Relaxed structures: AgAl3As2Se2

In AgAl3As2Se2, every Al atom was replaced by Ga or In. Each began in the structure of AgAl3As2Se2, and the atoms and the lattice relaxed within its symmetry.

AgAl3As2Se2 (P-4m2), relaxed in LDA (GPAW):
{"group": "P-4m2", "cell": {"a": 3.964, "c": 11.663}, "sites": [["Ag", "1a", 0, 0, 0], ["Al", "1d", 0, 0, 0.5], ["Al", "2f", 0.5, 0.5, 0.2582], ["As", "2g", 0, 0.5, 0.3785], ["Se", "2g", 0, 0.5, 0.8601]]}

AgAl3As2Se2 (P-4m2), relaxed in MS0 (VASP):
{"group": "P-4m2", "cell": {"a": 4.004, "c": 11.917}, "sites": [["Ag", "1a", 0, 0, 0], ["Al", "1d", 0, 0, 0.5], ["Al", "2f", 0.5, 0.5, 0.2606], ["As", "2g", 0, 0.5, 0.3798], ["Se", "2g", 0, 0.5, 0.8557]]}

AgGa3As2Se2 (P-4m2), relaxed in LDA (GPAW):
{"group": "P-4m2", "cell": {"a": 3.973, "c": 11.685}, "sites": [["Ag", "1a", 0, 0, 0], ["As", "2g", 0, 0.5, 0.3792], ["Ga", "1d", 0, 0, 0.5], ["Ga", "2f", 0.5, 0.5, 0.2594], ["Se", "2g", 0, 0.5, 0.862]]}

AgGa3As2Se2 (P-4m2), relaxed in MS0 (VASP):
{"group": "P-4m2", "cell": {"a": 3.995, "c": 11.961}, "sites": [["Ag", "1a", 0, 0, 0], ["As", "2g", 0, 0.5, 0.3818], ["Ga", "1d", 0, 0, 0.5], ["Ga", "2f", 0.5, 0.5, 0.2648], ["Se", "2g", 0, 0.5, 0.8558]]}

AgIn3As2Se2 (P-4m2), relaxed in LDA (GPAW):
{"group": "P-4m2", "cell": {"a": 4.227, "c": 12.003}, "sites": [["Ag", "1a", 0, 0, 0], ["As", "2g", 0, 0.5, 0.3738], ["In", "1d", 0, 0, 0.5], ["In", "2f", 0.5, 0.5, 0.2485], ["Se", "2g", 0, 0.5, 0.8786]]}

AgIn3As2Se2 (P-4m2), relaxed in r2SCAN+D4 (VASP):
{"group": "P-4m2", "cell": {"a": 4.273, "c": 12.269}, "sites": [["Ag", "1a", 0, 0, 0], ["As", "2g", 0, 0.5, 0.3751], ["In", "1d", 0, 0, 0.5], ["In", "2f", 0.5, 0.5, 0.251], ["Se", "2g", 0, 0.5, 0.8738]]}

AgIn3As2Se2 (P-4m2), relaxed in MS0 (VASP):
{"group": "P-4m2", "cell": {"a": 4.287, "c": 12.353}, "sites": [["Ag", "1a", 0, 0, 0], ["As", "2g", 0, 0.5, 0.3748], ["In", "1d", 0, 0, 0.5], ["In", "2f", 0.5, 0.5, 0.2503], ["Se", "2g", 0, 0.5, 0.8749]]}

AgGa3As2Se2 (P-4m2), held on the lattice of AgAl3As2Se2, relaxed in r2SCAN (VASP):
{"group": "P-4m2", "cell": {"a": 3.988, "c": 11.953}, "sites": [["Ag", "1a", 0, 0, 0], ["As", "2g", 0, 0.5, 0.3813], ["Ga", "1d", 0, 0, 0.5], ["Ga", "2f", 0.5, 0.5, 0.2635], ["Se", "2g", 0, 0.5, 0.8554]]}

AgGa3As2Se2 (P-4m2), held on the lattice of AgAl3As2Se2, relaxed in PBEsol (VASP):
{"group": "P-4m2", "cell": {"a": 3.994, "c": 11.813}, "sites": [["Ag", "1a", 0, 0, 0], ["As", "2g", 0, 0.5, 0.38], ["Ga", "1d", 0, 0, 0.5], ["Ga", "2f", 0.5, 0.5, 0.2609], ["Se", "2g", 0, 0.5, 0.8598]]}

AgGa3As2Se2 (P-4m2), held on the lattice of AgAl3As2Se2, relaxed in LDA (GPAW):
{"group": "P-4m2", "cell": {"a": 3.964, "c": 11.663}, "sites": [["Ag", "1a", 0, 0, 0], ["As", "2g", 0, 0.5, 0.3792], ["Ga", "1d", 0, 0, 0.5], ["Ga", "2f", 0.5, 0.5, 0.2594], ["Se", "2g", 0, 0.5, 0.8621]]}

AgGa3As2Se2 (P-4m2), held on the lattice of AgAl3As2Se2, relaxed in MS0 (VASP):
{"group": "P-4m2", "cell": {"a": 4.004, "c": 11.917}, "sites": [["Ag", "1a", 0, 0, 0], ["As", "2g", 0, 0.5, 0.3815], ["Ga", "1d", 0, 0, 0.5], ["Ga", "2f", 0.5, 0.5, 0.264], ["Se", "2g", 0, 0.5, 0.8564]]}
